Relaxed structures: C2/m TaAs2(20-1) on P63/mmc PtSb(10-10)

2 cells of TaAs2(20-1) on 2 of PtSb(10-10), with [1-12] along [1-21-3]; the film is strained by +1.9% and −2.7% in the plane and +0.4% along its normal. The learned potential PET-MAD placed the film on the substrate, for up to three pairs of terminations. DFT then relaxed up to 6 Å on each side of the interface, with the rest of the substrate held and the rest of the film rigid, and the same atoms of each slab alone.

The interface (24 As, 16 Pt, 16 Sb and 12 Ta atoms), relaxed in r2SCAN+rVV10:
68
Lattice="4.16 5.5203 0 -4.16 5.5203 0 0 0 40.32" pbc="T T F"
Sb 0 1.378 6.735
Sb 0 6.898 6.735
Pt -2.086 5.526 7.95
Pt 2.074 5.526 7.95
Pt -2.082 8.267 7.948
Pt 2.078 8.267 7.948
Sb -0.001 4.137 8.991
Sb -0.001 9.657 8.991
Sb -2.08 6.899 10.275
Sb 2.08 6.899 10.275
Pt 0 2.765 11.438
Pt -0.001 5.516 11.435
Pt 0 8.285 11.438
Pt -0.001 11.036 11.435
Sb -2.08 4.14 12.624
Sb 2.08 4.14 12.624
Sb 0 1.38 13.825
Sb 0 6.9 13.825
Pt -2.039 2.755 15.011
Pt -2.046 5.51 15.002
Pt 2.042 5.505 15.033
Pt 2.029 2.753 15.056
Sb 0.008 9.656 16.052
Sb -0.022 4.126 16.355
Sb -2.098 6.815 17.428
Sb 2.099 6.874 17.408
Pt -0.004 8.195 18.264
Pt -0.014 11.01 18.422
Pt -0.075 2.706 18.796
Pt -0.026 5.527 18.915
Sb 2.151 4.036 19.378
Sb -2.249 4.048 19.702
As -0.379 2.724 21.544
As 0.716 6.071 21.461
As -1.272 8.835 21.721
As -2.558 5.684 21.803
Ta 3.257 5.842 22.405
Ta 1.248 8.612 22.401
Ta 1.096 4.144 23.461
Ta -0.93 6.891 23.509
As 0.664 1.606 24.082
As -1.418 4.354 24.082
As 1.606 6.707 24.294
As -0.472 9.484 24.335
As 1.324 4.304 26.202
As -0.755 7.062 26.216
As 0.183 1.152 26.423
As -1.897 3.912 26.423
Ta 1.799 6.879 27.028
Ta -0.281 9.639 27.028
Ta 1.737 2.421 28.145
Ta -0.343 5.182 28.145
As -0.8 2.62 28.75
As -2.88 5.38 28.75
As 2.204 4.994 28.964
As 0.124 7.754 28.964
As 1.921 2.589 30.835
As -0.159 5.349 30.835
As -1.305 2.183 31.064
As -3.385 4.943 31.064
Ta 2.398 5.169 31.692
Ta 0.318 7.929 31.692
Ta 0.228 3.451 32.745
Ta -1.852 6.211 32.745
As -0.19 0.954 33.45
As -2.27 3.714 33.45
As 0.656 5.989 33.614
As -1.424 8.749 33.614

The strained slab of C2/m TaAs2(20-1) alone (24 As and 12 Ta atoms), relaxed in r2SCAN+rVV10:
36
Lattice="4.16 5.5203 0 -4.16 5.5203 0 0 0 25.6" pbc="T T F"
As 0.724 5.995 6.781
As -1.356 8.755 6.781
As -0.463 2.777 6.869
As -2.542 5.537 6.87
Ta 3.259 5.791 7.607
Ta 1.179 8.551 7.607
Ta 1.108 4.099 8.705
Ta -0.972 6.859 8.705
As 0.642 1.545 9.262
As -1.437 4.305 9.262
As 1.583 6.67 9.517
As -0.497 9.43 9.517
As 1.309 4.282 11.418
As -0.771 7.042 11.418
As 0.165 1.13 11.636
As -1.915 3.89 11.636
Ta 1.781 6.857 12.24
Ta -0.299 9.617 12.24
Ta 1.719 2.4 13.358
Ta -0.361 5.16 13.358
As -0.819 2.598 13.963
As -2.899 5.358 13.963
As 2.185 4.973 14.177
As 0.105 7.733 14.177
As 1.903 2.567 16.047
As -0.177 5.328 16.047
As -1.323 2.162 16.277
As -3.403 4.922 16.277
Ta 2.379 5.147 16.905
Ta 0.299 7.907 16.905
Ta 0.21 3.43 17.957
Ta -1.87 6.19 17.957
As -0.208 0.932 18.662
As -2.288 3.692 18.662
As 0.637 5.968 18.826
As -1.443 8.728 18.826
